Relaxed point defects in Zn2PtO4 (P4122)

Each is one defect in a periodic cell, named by the atoms that it adds and removes. Nearby atoms may have rearranged, and its site needn't be the most stable one. Unless it was free, the lattice is the bulk crystal's, which may come from another functional.

O in place of one Zn atom (O65Pt16Zn31, charge +1, atomic moments summing to 2.7 μB), loosely relaxed in r2SCAN:
112
Lattice="6.0507 6.0507 -8.5123 6.0507 -6.0507 -8.5123 -6.0507 6.0507 -8.5123" pbc="T T T"
Zn 4.714 6.051 -23.464
O 4.488 3.156 -21.383
Zn 6.032 4.67 -21.257
O 4.458 5.953 -21.341
O 7.59 3.166 -21.175
O 2.863 4.496 -19.254
Pt 7.53 3.026 -19.152
O 6.136 4.476 -19.196
O 6.127 1.581 -19.098
O 2.891 7.608 -19.064
O 2.866 1.531 -19.044
O 8.943 1.547 -19.047
Zn 4.506 4.539 -18.103
O 1.642 2.977 -17.172
O 1.545 8.943 -17.151
O 7.613 0.117 -17.08
O 7.622 2.892 -17.132
O 1.576 6.152 -17.088
O 1.604 0.079 -16.982
O 4.442 0.087 -16.967
Zn 6.039 1.392 -17.033
Pt 3.025 1.516 -17.021
Pt 9.098 1.483 -17.027
O 4.473 6.147 -16.986
Pt 3.029 7.538 -17.042
O 10.296 -0.031 -16.94
O 4.504 2.891 -16.93
O 0.366 0.687 -16.747
Zn 1.534 4.549 -15.959
Zn 1.524 10.363 -15.825
O 9.223 1.535 -15.006
O 3.162 1.565 -15.004
O 5.969 1.59 -14.962
O -0.08 7.637 -14.959
O 3.158 7.61 -15.019
Zn 4.674 0.013 -14.894
Pt -1.459 3.012 -14.907
Pt 4.578 3.041 -14.904
O -0.081 4.473 -14.854
O 5.967 4.486 -14.868
Zn -1.384 6.056 -14.908
Zn 4.66 6.064 -14.909
Pt -1.492 9.071 -14.891
O 3.165 -1.531 -14.789
O 9.203 -1.55 -14.78
O 3.168 4.523 -14.794
O -0.097 10.514 -14.821
O -0.145 1.591 -14.688
Zn 1.584 1.548 -13.784
Zn 7.586 1.53 -13.839
Zn 1.533 7.581 -13.834
O 4.507 -2.879 -12.888
O -1.543 3.174 -12.885
O 4.511 3.173 -12.887
Pt 3.024 -1.475 -12.766
Pt 9.062 -1.479 -12.769
Zn 6.044 -1.383 -12.771
O 4.469 -0.076 -12.826
Pt 3.03 4.587 -12.772
Zn 0.002 4.67 -12.773
Zn 6.049 4.659 -12.8
O -1.574 5.973 -12.836
O 4.482 5.977 -12.83
O 1.574 -0.089 -12.712
O 7.619 -0.081 -12.72
O 1.551 3.184 -12.658
O 7.598 3.172 -12.675
O 1.579 5.974 -12.718
O 7.576 -2.889 -12.642
Zn -1.521 1.525 -11.729
Zn 4.52 1.539 -11.709
Zn -1.536 7.579 -11.709
Zn 4.497 7.597 -11.724
O 2.887 -1.544 -10.751
O 2.888 4.519 -10.755
O -3.182 4.554 -10.758
O 6.179 -4.462 -10.729
O 6.125 -1.574 -10.683
Zn 7.441 0.01 -10.65
Pt 7.536 3.044 -10.658
O 0.083 4.487 -10.697
O 6.157 4.511 -10.694
Pt 7.496 -3.036 -10.617
Zn 1.394 0.007 -10.639
O 0.088 1.585 -10.601
O 6.144 1.593 -10.603
Pt 1.48 3.039 -10.642
Zn 1.387 6.058 -10.648
O 2.89 1.558 -10.541
Zn 4.513 -1.529 -9.574
Zn -1.533 4.527 -9.591
Zn 4.529 4.496 -9.616
O 1.576 0.097 -8.569
O 1.545 2.904 -8.623
O 4.47 0.092 -8.468
Zn -0.001 1.403 -8.529
Zn 6.042 1.389 -8.53
Pt 3.024 1.49 -8.521
O 4.411 -3.121 -8.372
O -1.546 2.903 -8.418
O 4.514 2.895 -8.404
Zn 1.54 -1.517 -7.458
Zn 1.537 4.536 -7.454
O 3.159 1.543 -6.501
O -0.089 1.591 -6.453
Pt -1.477 3.036 -6.396
O 3.18 -1.559 -6.298
O -0.084 4.486 -6.339
Zn 1.526 1.56 -5.344
Pt 3.029 -1.468 -4.277
O 1.576 -0.086 -4.277
Zn 1.363 0.045 -2.251

O in place of one Zn atom (O65Pt16Zn31, charge -1, atomic moments summing to 0.9 μB), loosely relaxed in r2SCAN:
112
Lattice="6.0507 6.0507 -8.5123 6.0507 -6.0507 -8.5123 -6.0507 6.0507 -8.5123" pbc="T T T"
Zn 4.771 6.05 -23.531
O 4.437 3.138 -21.36
O 4.443 5.969 -21.342
O 7.601 3.161 -21.182
Zn 6.001 4.69 -21.223
O 2.876 4.56 -19.256
Pt 7.537 3.034 -19.158
O 6.139 4.487 -19.207
O 2.885 1.599 -19.091
O 6.142 1.584 -19.113
O 8.936 1.553 -19.051
O 2.883 7.622 -19.06
Zn 4.505 4.567 -18.111
O 1.633 2.973 -17.163
O 7.63 0.094 -17.088
Pt 3.085 1.582 -17.087
O 7.607 2.916 -17.143
O 1.563 6.16 -17.075
O 1.517 8.92 -17.136
O 4.513 0.134 -17.012
Zn 6.087 1.424 -17.027
Pt 9.105 1.482 -17.026
O 4.472 6.167 -16.981
Pt 3.016 7.543 -17.041
O 10.419 0.018 -16.945
O 4.564 2.97 -16.919
O 1.014 -0.025 -16.144
Zn 1.525 4.514 -15.981
Zn 1.446 10.22 -15.706
O 3.2 1.595 -15.051
O 9.212 1.543 -15.007
O 5.976 1.61 -14.955
O 3.138 7.623 -15.015
Zn 4.658 0.03 -14.94
Pt -1.483 3.016 -14.906
Pt 4.595 3.07 -14.906
O -0.088 4.478 -14.854
Zn -1.409 6.035 -14.913
Zn 4.656 6.076 -14.907
O -0.109 7.617 -14.932
O 9.18 -1.569 -14.778
O 3.156 -1.547 -14.799
O 3.168 4.539 -14.8
O 5.983 4.518 -14.847
O -0.177 1.6 -14.679
O -0.173 10.422 -14.695
Zn 1.571 1.518 -13.904
Zn 7.597 1.55 -13.849
Zn 1.514 7.565 -13.816
O 4.502 -2.867 -12.902
O 4.459 -0.061 -12.858
O -1.562 3.188 -12.872
O 4.509 3.175 -12.884
Pt 3.022 -1.469 -12.778
Pt 9.046 -1.463 -12.77
Zn 6.037 -1.365 -12.785
Pt 3.025 4.581 -12.779
Zn -0.002 4.65 -12.785
Zn 6.033 4.679 -12.78
O -1.581 5.969 -12.832
O 4.461 5.99 -12.833
O 7.548 -2.859 -12.682
O 1.573 -0.08 -12.734
O 7.609 -0.054 -12.727
O 1.56 3.162 -12.68
O 7.579 3.183 -12.661
O 1.569 5.962 -12.714
Zn -1.534 1.538 -11.751
Zn 4.52 1.542 -11.723
Zn -1.536 7.571 -11.703
O 2.892 -1.53 -10.759
O 2.885 4.506 -10.762
O -3.193 4.557 -10.76
O 6.124 -4.41 -10.727
O 6.112 -1.538 -10.7
Zn 1.395 0.019 -10.668
Pt 1.475 3.032 -10.662
O 0.079 4.481 -10.709
O 6.115 4.489 -10.695
Pt 7.504 -2.989 -10.648
Zn 7.433 0.02 -10.645
O 0.076 1.583 -10.614
O 2.893 1.558 -10.554
O 6.129 1.597 -10.598
Pt 7.52 3.055 -10.649
Zn 1.394 6.052 -10.635
Zn 4.522 -1.572 -9.565
Zn 4.506 4.539 -9.558
Zn -1.549 4.559 -9.599
O -4.254 6.198 -8.774
O 1.555 0.091 -8.599
O 1.533 2.899 -8.637
O 4.452 0.08 -8.474
Zn -0.009 1.413 -8.541
Zn 6.017 1.374 -8.522
Pt 3.006 1.476 -8.529
O 4.441 -3.123 -8.373
O -1.559 2.916 -8.43
O 4.492 2.878 -8.381
Zn 1.539 -1.514 -7.468
Zn 1.54 4.537 -7.464
O 3.102 1.501 -6.513
O -0.095 1.595 -6.467
Pt -1.482 3.044 -6.404
O -0.1 4.501 -6.363
O 3.153 -1.533 -6.296
Pt 4.5 2.98 -6.343
Zn 1.493 1.564 -5.316
Pt 3.012 -1.463 -4.27
O 1.561 -0.072 -4.234
Zn -1.552 1.567 -3.204
Zn 1.222 0.098 -2.217

O in place of one Zn atom (O65Pt16Zn31, charge -3, atomic moments summing to 0.9 μB), loosely relaxed in r2SCAN:
112
Lattice="6.0507 6.0507 -8.5123 6.0507 -6.0507 -8.5123 -6.0507 6.0507 -8.5123" pbc="T T T"
Zn 5.025 6.019 -23.848
O 5.997 4.375 -23.166
O 4.479 3.15 -21.34
O 4.451 5.974 -21.257
O 7.616 3.191 -21.173
Pt 3.026 4.582 -21.25
Zn 6.018 4.769 -21.235
Pt 7.535 3.088 -19.167
O 2.873 4.526 -19.214
O 6.149 4.546 -19.205
O 6.132 1.65 -19.125
O 2.916 1.553 -19.048
O 8.901 1.575 -19.047
O 2.907 7.582 -19.043
Zn 4.511 4.606 -18.109
O 1.523 8.913 -17.178
O 7.466 0.177 -17.066
O 1.608 2.858 -17.141
O 7.6 3.034 -17.149
O 1.581 6.139 -17.061
O 4.638 0.177 -16.986
Pt 3.112 1.502 -17.05
Pt 8.991 1.502 -17.002
Zn 6.052 1.589 -17.026
O 4.494 6.191 -16.961
Pt 3.018 7.556 -17.031
O 4.504 3.034 -16.902
Zn 1.526 4.45 -16.01
Zn 1.43 10.562 -15.984
O 3.202 1.575 -15.005
O 9.187 1.553 -15.004
O 3.142 7.647 -15.004
Zn 4.706 0.031 -14.925
O 5.971 1.65 -14.927
Pt -1.477 2.992 -14.91
Pt 4.568 3.088 -14.885
O -0.071 4.451 -14.864
Zn -1.379 6.026 -14.921
Zn 4.636 6.11 -14.896
O -0.085 7.601 -14.928
O 3.148 -1.51 -14.789
O -0.12 1.556 -14.761
O 5.953 4.547 -14.847
O 3.142 4.555 -14.794
Pt -1.489 9.053 -14.836
O 9.213 -1.585 -14.723
Zn 1.551 1.572 -13.855
Zn 7.609 1.521 -13.839
Zn 1.521 7.618 -13.814
O 4.499 -2.859 -12.889
O -1.527 3.175 -12.88
O 4.486 3.191 -12.879
Pt 3.035 -1.441 -12.775
Zn 6.06 -1.393 -12.764
O 4.494 -0.056 -12.836
Pt 3.016 4.61 -12.766
Zn -0.008 4.658 -12.776
Zn 6.084 4.769 -12.817
O -1.568 5.975 -12.838
O 4.443 6.019 -12.832
O 7.579 -2.876 -12.661
O 7.62 -0.075 -12.702
O 1.608 -0.032 -12.707
O 7.624 3.15 -12.712
O 1.558 5.995 -12.703
O 1.552 3.192 -12.65
Zn -1.52 1.556 -11.733
Zn 4.531 1.567 -11.725
Zn -1.557 7.571 -11.701
O 6.106 4.374 -10.888
O -3.162 4.466 -10.817
O 2.903 4.541 -10.751
O 6.124 -1.6 -10.677
O 2.91 -1.495 -10.746
Pt 7.541 3.002 -10.704
O 0.064 4.502 -10.686
Pt 7.528 -3.059 -10.632
Zn 7.432 -0.024 -10.619
Zn 1.415 0.058 -10.642
O 6.137 1.55 -10.613
O 0.091 1.619 -10.582
Pt 1.485 3.073 -10.629
Zn 1.346 6.081 -10.614
O 2.909 1.596 -10.536
Zn 4.623 4.512 -9.557
Zn -1.625 4.617 -9.568
Zn 4.527 -1.6 -9.532
O -3.816 5.83 -8.678
O 1.557 0.14 -8.578
O 1.567 2.941 -8.607
O 4.471 0.089 -8.479
Zn 6.051 1.392 -8.514
Zn 0 1.462 -8.513
Pt 3.033 1.505 -8.509
O 6.054 5.478 -8.515
O 4.445 -3.192 -8.401
O -1.567 2.941 -8.42
O 4.529 2.862 -8.362
O 3.821 5.832 -8.35
Zn 1.626 4.616 -7.459
Zn 1.54 -1.445 -7.431
O 3.146 1.531 -6.497
O -0.09 1.619 -6.445
Pt -1.484 3.073 -6.397
O 3.179 -1.525 -6.326
O -0.063 4.502 -6.342
Zn 1.521 1.555 -5.295
Pt 3.026 -1.468 -4.291
O 1.6 -0.076 -4.281
Zn -1.55 1.572 -3.172
O 0.122 1.555 -2.267
Zn 1.034 -0.033 -1.697

O in place of one Pt atom (O65Pt15Zn32, charge -2), loosely relaxed in r2SCAN:
112
Lattice="6.0507 6.0507 -8.5123 6.0507 -6.0507 -8.5123 -6.0507 6.0507 -8.5123" pbc="T T T"
Zn 4.684 6.074 -23.434
O 4.534 3.204 -21.431
O 4.489 5.995 -21.351
Zn 6.04 4.674 -21.26
O 7.573 3.153 -21.166
O 2.894 4.524 -19.289
O 6.116 4.475 -19.188
O 6.098 1.569 -19.113
Pt 7.505 3.019 -19.138
O 2.885 7.595 -19.051
O 8.929 1.543 -19.043
Zn 4.486 4.433 -18.018
O 1.421 2.953 -17.209
O 7.547 0.136 -17.059
O 7.602 2.878 -17.126
O 1.58 6.148 -17.071
O 1.536 8.933 -17.146
O 10.607 0.136 -16.992
O 3.034 0.7 -17.038
Zn 0.167 1.466 -17.008
Zn 5.889 1.467 -17.042
Pt 9.077 1.48 -17.026
O 4.47 6.145 -16.982
Pt 3.026 7.528 -17.026
O 4.621 2.944 -16.846
Zn 1.563 4.437 -16.034
Zn 7.56 4.518 -15.979
Zn 1.557 10.461 -15.884
O 9.223 1.544 -15.008
O 3.167 7.593 -15.002
O -0.074 7.655 -14.968
O 5.901 -1.508 -14.851
O -0.047 1.571 -14.939
O 5.95 1.569 -14.944
Pt -1.454 3.02 -14.912
Pt 4.567 3.036 -14.872
O -0.066 4.475 -14.862
O 5.977 4.524 -14.881
Zn 4.667 6.048 -14.903
Zn -1.364 6.054 -14.917
Pt -1.472 9.106 -14.922
O -0.077 10.548 -14.857
O 9.215 -1.512 -14.826
Zn 4.526 0.091 -14.817
O 3.154 4.523 -14.764
O 3.146 -1.561 -14.73
O 3.259 1.576 -14.616
Zn 7.566 1.53 -13.865
Zn 1.572 1.561 -13.804
Zn 1.533 7.582 -13.834
O 4.5 -2.899 -12.859
O -1.521 3.155 -12.884
O -1.561 5.953 -12.865
Pt 9.085 -1.451 -12.793
O 4.516 3.221 -12.808
Zn 0.011 4.675 -12.792
Zn 6.044 4.663 -12.792
O 4.467 5.987 -12.815
O 7.586 -2.827 -12.734
Pt 3.015 -1.493 -12.715
Zn 6.057 -1.387 -12.75
O 1.56 -0.099 -12.673
O 4.488 -0.138 -12.707
O 7.634 -0.063 -12.726
O 7.602 3.153 -12.681
Pt 3.019 4.599 -12.748
O 1.563 5.994 -12.7
O 1.518 3.203 -12.621
Zn -1.531 1.531 -11.706
Zn 4.484 1.555 -11.74
Zn -1.572 7.613 -11.732
O -3.265 7.631 -10.934
O -3.146 4.493 -10.809
Pt 7.529 -3.016 -10.671
O 2.873 -1.558 -10.7
O 6.122 -1.523 -10.663
Pt 7.531 3.039 -10.658
O 0.08 4.496 -10.685
O 2.888 4.538 -10.714
O 6.201 4.544 -10.689
O 6.148 -4.481 -10.598
Zn 1.365 0.002 -10.621
Zn 7.434 -0.002 -10.637
O 0.076 1.603 -10.572
O 6.127 1.6 -10.609
Pt 1.473 3.053 -10.617
Zn 1.369 6.074 -10.617
O 2.87 1.563 -10.529
Zn -1.552 4.407 -9.659
Zn 4.543 -1.533 -9.559
Zn 4.57 4.566 -9.596
O 1.584 0.107 -8.561
O 1.539 2.914 -8.593
O -4.257 5.936 -8.609
O 4.468 0.107 -8.465
Zn 0.002 1.384 -8.486
Zn 6.049 1.386 -8.542
Pt 3.026 1.507 -8.513
O 4.5 -3.173 -8.412
O -1.533 2.88 -8.394
O 4.515 2.914 -8.434
O -1.795 5.923 -8.413
Zn 1.481 4.565 -7.431
O 3.182 1.564 -6.497
O -0.075 1.598 -6.419
Pt -1.479 3.037 -6.37
O 3.178 -1.558 -6.327
Zn 1.567 1.556 -5.286
Pt 3.036 -1.492 -4.313
O 1.561 -0.139 -4.323
Zn -1.518 1.528 -3.163
Zn 1.522 0.093 -2.21

O in place of one Pt atom (O65Pt15Zn32, charge -4), loosely relaxed in r2SCAN:
112
Lattice="6.0507 6.0507 -8.5123 6.0507 -6.0507 -8.5123 -6.0507 6.0507 -8.5123" pbc="T T T"
Zn 4.665 6.074 -23.45
O 5.972 4.492 -23.321
O 4.532 3.203 -21.404
Pt 3.049 4.612 -21.291
Zn 6.052 4.701 -21.253
O 4.499 6.018 -21.34
O 7.581 3.17 -21.16
O 2.919 4.546 -19.255
O 2.859 1.584 -19.178
O 6.13 1.596 -19.159
O 6.135 4.489 -19.188
O 8.979 1.584 -19.066
Pt 7.532 3.036 -19.141
Pt 1.516 3.05 -19.137
O 2.888 7.605 -19.054
Zn 4.499 4.434 -18.018
O 7.774 0.173 -17.152
O 1.438 3.009 -17.165
O 1.506 8.898 -17.163
Zn 5.927 1.444 -17.065
Pt 9.169 1.537 -17.058
O 7.643 2.894 -17.13
O 1.547 6.152 -17.086
O 10.661 0.179 -17.008
O 4.467 6.146 -16.98
Pt 3.009 7.522 -17.028
Zn 0.261 1.489 -16.942
O 4.684 2.948 -16.864
Zn 1.552 4.488 -16.004
Zn 7.557 4.525 -15.986
Zn 1.536 10.408 -15.892
Zn 4.241 0.062 -15.279
O 9.25 1.583 -15.028
O 3.11 7.571 -15.008
O -0.087 7.661 -14.961
O -0.065 1.595 -14.894
O 5.929 1.569 -14.925
Pt 4.564 3.027 -14.895
Pt -1.445 3.062 -14.903
O 5.99 4.504 -14.852
Zn 4.652 6.026 -14.916
Zn -1.392 6.092 -14.908
Pt -1.492 9.127 -14.899
O 9.227 -1.487 -14.795
O 3.185 1.607 -14.828
O -0.07 4.53 -14.828
O 3.152 4.54 -14.781
O 3.149 -1.607 -14.683
Zn 7.552 1.524 -13.902
Zn 1.6 1.563 -13.811
Zn 1.508 7.598 -13.815
O -1.553 3.177 -12.883
O -1.597 5.995 -12.854
O 4.485 -2.916 -12.819
O 4.48 3.195 -12.84
Pt 3.014 4.597 -12.763
Zn -0.014 4.708 -12.769
Zn 6.041 4.68 -12.793
O 4.464 5.99 -12.82
O 7.652 -2.86 -12.667
Pt 3.038 -1.478 -12.7
Zn 6.053 -1.314 -12.746
O 1.585 -0.075 -12.674
O 4.468 -0.101 -12.737
O 7.667 -0.034 -12.715
O 1.524 3.2 -12.655
O 7.596 3.158 -12.7
O 1.568 6.005 -12.694
Zn 4.481 1.548 -11.751
Zn -1.542 1.565 -11.712
Zn -1.613 7.63 -11.691
O -3.17 4.492 -10.835
O 6.141 4.493 -10.759
O 2.887 -1.519 -10.674
O 6.139 -1.521 -10.702
Pt 7.516 3.035 -10.679
O 0.044 4.475 -10.746
O 2.884 4.532 -10.739
Zn -4.511 6.153 -10.664
O 6.177 -4.456 -10.59
Zn 1.377 0.018 -10.615
Zn 7.451 0.005 -10.64
O 0.071 1.599 -10.596
O 6.116 1.589 -10.617
Pt 1.455 3.059 -10.646
Zn 1.341 6.065 -10.61
O 2.87 1.577 -10.524
Zn 4.571 -1.498 -9.568
Zn 4.563 4.603 -9.59
Zn -1.665 4.586 -9.54
O 1.562 0.135 -8.552
O 1.491 2.94 -8.624
O -4.69 5.862 -8.645
O 4.449 0.144 -8.464
Zn -0.025 1.425 -8.502
Zn 6.026 1.407 -8.539
Pt 3 1.545 -8.509
O 4.573 -3.088 -8.396
O -1.562 2.859 -8.363
O 4.492 2.95 -8.418
O -3.165 5.68 -8.438
O -0.712 5.648 -8.309
Zn 1.042 4.719 -7.647
O 3.151 1.593 -6.495
O -0.097 1.541 -6.409
O 3.178 -1.515 -6.339
Pt -1.486 2.987 -6.32
O -0.048 4.317 -6.132
Zn 1.53 1.6 -5.303
Pt 3.012 -1.47 -4.313
O 1.561 -0.084 -4.279
Zn -1.474 1.528 -3.156

O in place of one Pt atom (O65Pt15Zn32, charge -6), loosely relaxed in r2SCAN:
112
Lattice="6.0507 6.0507 -8.5123 6.0507 -6.0507 -8.5123 -6.0507 6.0507 -8.5123" pbc="T T T"
Zn 4.675 6.082 -23.468
O 5.998 4.493 -23.289
O 4.532 3.203 -21.39
O 4.489 6.032 -21.361
Pt 3.053 4.605 -21.288
Zn 6.064 4.73 -21.279
O 7.588 3.188 -21.173
O 2.879 1.566 -19.161
O 6.129 1.615 -19.171
Pt 7.5 3.09 -19.152
O 2.925 4.527 -19.25
O 6.109 4.544 -19.218
Pt 1.515 3.006 -19.135
O 8.945 1.653 -19.046
O 2.942 7.567 -19.049
Zn 4.506 4.428 -18.018
O 1.405 2.915 -17.158
O 1.519 8.852 -17.198
O 7.742 0.276 -17.113
Zn 5.935 1.435 -17.055
O 7.545 3.032 -17.149
O 1.556 6.121 -17.085
Zn 0.116 1.44 -16.996
Pt 9.078 1.658 -17.028
O 4.491 6.12 -16.967
Pt 3.025 7.496 -17.026
O 10.413 0.274 -16.938
O 4.65 2.914 -16.895
Zn 1.543 4.429 -16.033
Zn 4.136 0.019 -15.523
O 9.208 1.653 -15.007
O 3.106 7.566 -15.005
O -0.083 7.666 -14.95
O -0.077 1.617 -14.882
O 3.174 1.563 -14.892
O 5.909 1.57 -14.937
Pt 4.536 3.01 -14.918
Pt -1.449 3.091 -14.897
Zn 4.626 6.023 -14.905
Zn -1.393 6.107 -14.918
Pt -1.471 9.139 -14.891
O 9.221 -1.484 -14.792
O -0.058 4.546 -14.835
O 3.126 4.526 -14.804
O 5.949 4.495 -14.84
O 3.165 -1.613 -14.661
Zn 7.523 1.525 -13.912
Zn 1.608 1.571 -13.841
Zn 1.516 7.624 -13.814
O -1.538 3.189 -12.877
O 4.427 3.179 -12.889
O -1.604 6.008 -12.866
O 4.477 -2.919 -12.799
Pt 2.996 4.605 -12.767
Zn -0.016 4.732 -12.774
Zn 6.055 4.754 -12.796
O 4.431 6.009 -12.819
O 7.673 -2.872 -12.651
Pt 3.05 -1.461 -12.695
Zn 6.044 -1.299 -12.745
O 4.481 -0.094 -12.651
O 1.602 -0.045 -12.676
O 7.668 -0.041 -12.721
O 7.623 3.134 -12.741
O 1.516 3.201 -12.665
O 1.559 6.031 -12.692
Zn -1.516 1.574 -11.724
Zn 4.506 1.597 -11.736
Zn -1.605 7.623 -11.701
O 6.035 4.245 -10.932
O -3.167 4.441 -10.88
O 0.049 4.492 -10.764
O 2.874 4.567 -10.752
O 6.153 -1.556 -10.701
O 2.868 -1.478 -10.66
Pt 7.524 2.977 -10.726
Pt 1.469 3.091 -10.651
O 6.192 -4.482 -10.602
Zn 7.473 -0.026 -10.635
Zn 1.393 0.055 -10.624
O 6.142 1.519 -10.636
O 0.083 1.613 -10.591
Zn 1.376 6.08 -10.581
O 2.887 1.615 -10.527
Zn -4.128 6.072 -10.012
Zn 4.573 -1.46 -9.585
Zn -1.572 4.515 -9.5
Zn 4.923 4.736 -9.436
O -5.511 5.594 -8.726
O 1.581 0.176 -8.555
O 1.522 2.975 -8.626
O 4.47 0.175 -8.474
Zn -0.001 1.423 -8.49
Zn 6.05 1.424 -8.539
Pt 3.025 1.584 -8.515
O -3.02 5.392 -8.513
O 4.56 -3.019 -8.389
O 4.528 2.976 -8.404
O -1.519 2.799 -8.342
O -0.529 5.587 -8.294
Zn 1.144 4.735 -7.582
Zn -4.471 4.517 -7.524
Zn 1.479 -1.459 -7.442
O 3.161 1.615 -6.504
O 3.183 -1.477 -6.368
O -0.094 1.517 -6.392
Pt -1.475 2.975 -6.301
O 0.019 4.238 -6.094
Zn 1.542 1.6 -5.295
O 1.567 -0.094 -4.385
Pt 3 -1.459 -4.334
Zn -1.472 1.522 -3.115

O in place of one Pt atom (O65Pt15Zn32, charge -1, atomic moments summing to 0.9 μB), loosely relaxed in r2SCAN:
112
Lattice="6.0507 6.0507 -8.5123 6.0507 -6.0507 -8.5123 -6.0507 6.0507 -8.5123" pbc="T T T"
Zn 4.674 6.073 -23.429
O 4.525 3.195 -21.42
Zn 6.041 4.675 -21.262
O 4.48 5.986 -21.35
O 7.58 3.159 -21.169
Zn 4.52 7.58 -20.222
O 2.897 4.518 -19.28
O 6.12 4.477 -19.193
O 6.102 1.572 -19.116
Pt 7.51 3.024 -19.144
O 2.888 7.595 -19.051
O 8.935 1.548 -19.044
Zn 4.494 4.46 -18.03
O 1.421 2.961 -17.2
O 7.553 0.138 -17.063
Zn 5.913 1.473 -17.054
O 7.602 2.885 -17.13
O 1.579 6.148 -17.076
O 1.539 8.934 -17.144
O 10.601 0.138 -16.988
O 3.029 0.717 -17.033
Zn 0.143 1.471 -16.996
Pt 9.077 1.487 -17.026
O 4.471 6.147 -16.977
Pt 3.026 7.527 -17.026
O 4.629 2.958 -16.854
Zn 1.556 4.461 -16.023
Zn 7.561 4.519 -15.973
Zn 1.549 10.449 -15.874
O 9.218 1.548 -15.008
O 5.942 1.564 -14.959
O 3.164 7.594 -15.002
O -0.078 7.654 -14.961
O 5.909 -1.518 -14.856
O -0.05 1.573 -14.935
Pt -1.459 3.024 -14.908
Pt 4.557 3.027 -14.896
O -0.069 4.477 -14.859
O 5.965 4.495 -14.862
Zn 4.664 6.047 -14.9
Zn -1.369 6.055 -14.915
Pt -1.479 9.101 -14.913
O -0.083 10.545 -14.853
O 9.209 -1.516 -14.818
Zn 4.558 0.073 -14.814
O 3.153 4.517 -14.774
O 3.152 -1.549 -14.74
O 3.242 1.585 -14.722
Zn 7.565 1.531 -13.863
Zn 1.571 1.56 -13.807
Zn 1.532 7.58 -13.831
O 4.504 -2.894 -12.861
O -1.529 3.16 -12.882
O -1.568 5.96 -12.853
Pt 9.079 -1.463 -12.789
Zn 6.058 -1.388 -12.76
O 4.512 3.197 -12.836
Pt 3.022 4.587 -12.753
Zn 0.01 4.676 -12.79
Zn 6.043 4.662 -12.781
O 4.472 5.982 -12.813
O 7.589 -2.853 -12.706
Pt 3.019 -1.487 -12.723
O 1.567 -0.092 -12.686
O 4.484 -0.114 -12.729
O 7.63 -0.068 -12.726
O 7.598 3.157 -12.679
O 1.571 5.987 -12.702
O 1.526 3.195 -12.632
Zn 4.503 1.558 -11.709
Zn -1.57 7.611 -11.732
O -3.153 4.504 -10.799
O -3.246 7.638 -10.824
O 2.876 -1.553 -10.71
O 6.136 -1.554 -10.678
Pt 7.535 3.037 -10.656
O 0.085 4.495 -10.687
O 2.893 4.535 -10.723
O 6.192 4.532 -10.685
O 6.159 -4.485 -10.582
Pt 7.543 -3.02 -10.645
Zn 1.369 0.004 -10.624
Zn 7.439 -0.003 -10.64
O 0.079 1.603 -10.579
O 6.138 1.594 -10.599
Pt 1.48 3.05 -10.627
Zn 1.379 6.073 -10.623
O 2.875 1.56 -10.53
Zn -1.547 4.396 -9.667
Zn 4.541 -1.532 -9.566
Zn 4.56 4.561 -9.585
O 1.58 0.103 -8.56
O 1.541 2.911 -8.602
O -4.252 5.955 -8.592
O 4.471 0.103 -8.467
Zn 0.001 1.387 -8.497
Zn 6.05 1.388 -8.531
Pt 3.026 1.5 -8.514
O 4.502 -3.167 -8.409
O -1.537 2.882 -8.396
O 4.511 2.911 -8.425
O -1.803 5.949 -8.431
Zn 1.491 4.561 -7.442
O 3.177 1.561 -6.498
O -0.087 1.594 -6.43
Pt -1.484 3.037 -6.372
O 3.174 -1.553 -6.317
Zn 1.548 1.558 -5.319
Pt 3.031 -1.486 -4.304
O 1.566 -0.114 -4.299
Zn -1.515 1.531 -3.164
Zn 1.49 0.073 -2.213
